Relaxed surfaces of Pt2Cd2In3 (Cmc21)

Miller indices refer to the conventional cell with roughly a = 4.5 Å, b = 22.4 Å, c = 6.3 Å. A slab's termination, or an adsorbate's site, needn't be the most stable one. Unless it was free, the lattice is the bulk crystal's, which may come from another functional.

A (010) slab (4 Cd, 6 In and 4 Pt atoms), relaxed in r2SCAN:
14
Lattice="4.4921 0 0 0 6.3271 0 0 0 25.5441" pbc="T T F"
Cd 0 4.447 8.327
Cd 2.246 2.916 9.244
In 2.246 6.152 9.287
Pt 0 1.334 9.408
In 0 2.956 11.586
In 0 6.131 11.65
Pt 2.246 4.561 11.666
Pt 0 1.397 13.878
In 2.246 2.968 13.894
In 2.246 6.119 13.959
Pt 2.246 4.498 16.136
In 0 2.988 16.257
Cd 0 6.079 16.3
Cd 2.246 1.283 17.217

A (041) slab (12 Cd, 18 In and 12 Pt atoms), relaxed in r2SCAN with the first 14 atoms held:
42
Lattice="4.4921 0 0 -2.246 16.9246 0 0 0 26.514" pbc="T T F"
In 0 11.259 11.392
In 2.246 15.12 11.85
In 2.246 2.162 12.148
Pt 2.246 12.438 12.422
In 0 5.981 12.569
Pt 0 16.385 12.85
Cd 2.246 9.799 13.078
Pt 0 3.304 13.286
Pt 2.246 7.144 13.619
Cd 0 13.657 13.581
In 0 0.633 13.905
In 2.246 4.49 14.326
Cd 0 8.438 14.692
Cd 2.246 12.214 15.122
In 0 6.992 7.058
In 2.246 10.331 7.742
In 0 14.284 7.965
Pt 2.246 7.682 8.246
In 0 1.268 8.476
Cd 2.246 5.023 8.745
Pt 0 11.631 8.672
Pt 2.246 15.485 9.046
Pt 2.246 2.423 9.457
Cd 0 8.916 9.536
In 2.246 12.823 9.698
In 0 16.659 10.124
Cd 0 3.729 10.491
Cd 2.246 7.362 10.914
In 0 15.9 15.595
In 0 2.967 16.051
In 2.246 6.915 16.345
Pt 0 0.235 16.606
In 0 10.656 16.716
Pt 2.246 4.246 17.048
Cd 2.246 14.512 17.316
Pt 0 8.014 17.519
Cd 2.246 1.542 17.631
Pt 2.246 11.84 17.781
In 0 5.365 18.142
In 2.246 9.232 18.514
Cd 0 13.002 18.764
Cd 0 0.005 19.309

A (061) slab (16 Cd, 24 In and 16 Pt atoms), relaxed in r2SCAN with the first 23 atoms held:
56
Lattice="4.4921 0 0 -2.246 22.059 0 0 0 27.0335" pbc="T T F"
In 2.246 2.525 11.418
Pt 0 11.646 11.45
In 2.246 20.706 11.704
Pt 2.246 7.813 11.855
Cd 0 16.91 11.961
Pt 0 3.957 12.159
Cd 2.246 13.122 12.258
Pt 2.246 0.001 12.491
In 0 9.176 12.65
In 2.246 5.309 12.972
Cd 0 1.418 13.396
Cd 0 19.594 13.637
In 2.246 15.749 13.865
In 0 11.919 14.179
In 2.246 7.969 14.642
Pt 0 17.091 14.674
In 0 4.091 14.928
Pt 2.246 13.257 15.079
Cd 2.246 0.295 15.185
Pt 0 9.401 15.383
Cd 2.246 18.566 15.482
Pt 2.246 5.445 15.715
In 0 14.621 15.874
Cd -0.006 8.759 7.502
In 2.244 4.848 7.551
In -0.002 0.928 7.731
Pt -0.003 6.149 8.295
In 2.252 15.654 8.282
In 0.003 19.109 8.254
Pt 2.245 2.306 8.6
Cd -0.001 11.247 8.741
Pt 2.25 20.544 8.945
Cd 2.243 7.618 9.069
Pt 0.006 16.617 9.285
In 0 3.645 9.435
In 0.003 21.895 9.751
Cd -0.001 14.121 10.319
Cd 2.25 18.061 10.304
In 2.245 10.303 10.669
In -0.002 6.45 11
In 2.246 10.743 16.112
Cd 0 6.744 16.602
Cd 2.248 3.055 16.961
In 2.247 21.175 17.037
In -0.001 17.395 17.395
Pt 2.246 0.496 17.857
In 2.246 13.425 17.868
Cd 2.246 7.517 18.206
In -0.001 9.43 18.236
Pt 2.246 18.726 18.315
Pt 0.002 14.879 18.588
Cd 0 1.731 18.705
Pt 2.246 10.812 18.774
In 0.002 20.106 19.05
In 2.249 16.226 19.39
Cd 0 12.232 19.497

A (111) slab (12 Cd, 18 In and 12 Pt atoms), relaxed in r2SCAN with the first 14 atoms held:
42
Lattice="7.7595 0 0 1.3002 11.3871 0 0 0 24.8424" pbc="T T F"
Cd 3.919 2.116 10.805
In 7.773 4.436 11.165
In 3.894 6.654 11.526
Pt 1.249 2.034 11.661
Cd 7.799 8.968 11.922
Pt 5.186 4.298 12.072
Cd 3.874 11.13 12.242
Pt 1.307 6.496 12.43
In 6.431 1.873 12.572
Pt 5.128 8.774 12.76
In 2.574 4.063 12.945
In 6.454 6.442 13.333
In 2.551 8.637 13.675
Cd 6.454 10.762 14.037
Cd 6.567 2.577 7.549
In 2.63 4.998 7.626
In 6.5 7.237 7.963
Pt 3.934 2.667 8.153
Cd 5.037 0.191 8.435
Pt 7.825 4.845 8.47
Cd 2.587 9.517 8.521
Pt 3.922 7.1 8.836
In 1.401 2.375 8.925
Pt 7.701 9.339 9.185
In 5.207 4.722 9.344
In 1.282 6.998 9.707
In 5.162 9.256 10.064
Cd 7.639 0.06 10.357
Cd 1.309 1.519 14.426
In 5.166 3.853 14.77
In 1.293 6.052 15.127
Pt 6.402 1.468 15.253
Cd 5.238 8.328 15.524
Pt 2.591 3.71 15.675
Cd 8.843 10.528 15.946
Pt 6.468 5.888 16.047
Pt 2.53 8.212 16.329
In 3.957 1.482 16.399
In 7.766 3.475 16.481
In 3.872 5.875 16.859
Cd 3.898 10.457 16.998
In 7.806 7.877 17.316
